Relaxed surfaces of ScHf6N8 (Fm-3m)

Miller indices refer to the conventional cell with roughly a = 9.0 Å. A slab's termination, or an adsorbate's site, needn't be the most stable one. Unless it was free, the lattice is the bulk crystal's, which may come from another functional.

A (100) slab with O added as an adsorbate (12 Hf, 16 N, 1 O and 2 Sc atoms), relaxed in RPBE with the first 15 atoms held:
31
Lattice="6.4102 0 0 0 6.4102 0 0 0 21.8648" pbc="T T F"
Sc 0 0 6.252
Hf 3.205 0 6.343
N 1.529 1.529 6.343
N 4.881 1.529 6.343
Hf 0 3.205 6.343
N 1.529 4.881 6.343
N 4.881 4.881 6.343
N 0 0 8.451
N 3.205 0 8.516
Hf 1.603 1.603 8.516
Hf 4.808 1.603 8.516
N 0 3.205 8.516
Hf 1.603 4.808 8.516
Hf 4.808 4.808 8.516
N 3.205 3.205 8.582
Hf 3.099 0 10.819
N 4.773 1.614 10.816
Hf 0.093 3.205 10.783
Sc 3.208 3.205 10.808
N 4.773 4.796 10.816
N 1.655 1.66 10.909
N 1.655 4.75 10.909
Hf 4.872 1.58 12.883
N 6.297 3.205 12.912
Hf 4.872 4.83 12.883
N 3.437 3.205 12.953
N 3.199 0 13.131
Hf 1.613 1.685 13.281
Hf 1.613 4.725 13.281
N 0.042 0 13.384
O 1.624 3.205 14.664

A (100) slab with O added as an adsorbate (12 Hf, 16 N, 1 O and 2 Sc atoms), relaxed in RPBE with the first 15 atoms held:
31
Lattice="6.4102 0 0 0 6.4102 0 0 0 21.8648" pbc="T T F"
Sc 0 0 6.252
Hf 3.205 0 6.343
N 1.529 1.529 6.343
N 4.881 1.529 6.343
Hf 0 3.205 6.343
N 1.529 4.881 6.343
N 4.881 4.881 6.343
N 0 0 8.451
N 3.205 0 8.516
Hf 1.603 1.603 8.516
Hf 4.808 1.603 8.516
N 0 3.205 8.516
Hf 1.603 4.808 8.516
Hf 4.808 4.808 8.516
N 3.205 3.205 8.582
N 1.661 1.661 10.736
Hf 3.124 0.054 10.813
Hf 0.054 3.124 10.813
Sc 3.187 3.187 10.826
N 4.764 1.63 10.881
N 1.63 4.764 10.881
N 4.755 4.755 10.867
Hf 4.817 4.817 12.946
Hf 4.864 1.55 12.985
Hf 1.55 4.864 12.985
N 6.4 3.213 13.056
N 3.253 3.253 13.115
N 3.213 6.4 13.056
N 6.366 6.366 13.303
Hf 1.629 1.629 13.615
O 1.727 1.727 15.402

A (100) slab (12 Hf, 16 N and 2 Sc atoms), relaxed in RPBE with the first 15 atoms held:
30
Lattice="6.4102 0 0 0 6.4102 0 0 0 21.8648" pbc="T T F"
Sc 0 0 6.252
Hf 3.205 0 6.343
N 1.529 1.529 6.343
N 4.881 1.529 6.343
Hf 0 3.205 6.343
N 1.529 4.881 6.343
N 4.881 4.881 6.343
N 0 0 8.451
N 3.205 0 8.516
Hf 1.603 1.603 8.516
Hf 4.808 1.603 8.516
N 0 3.205 8.516
Hf 1.603 4.808 8.516
Hf 4.808 4.808 8.516
N 3.205 3.205 8.582
Hf 3.207 -0.001 10.785
Hf -0.001 3.207 10.785
Sc 3.205 3.205 10.762
N 1.642 1.642 10.856
N 4.769 1.643 10.856
N 1.643 4.769 10.856
N 4.77 4.77 10.855
Hf 1.579 1.579 12.937
Hf 4.831 1.581 12.937
Hf 1.581 4.831 12.937
Hf 4.832 4.832 12.937
N 3.206 0.001 13.102
N 0.001 3.206 13.102
N 3.206 3.206 13.126
N 0 0 13.288
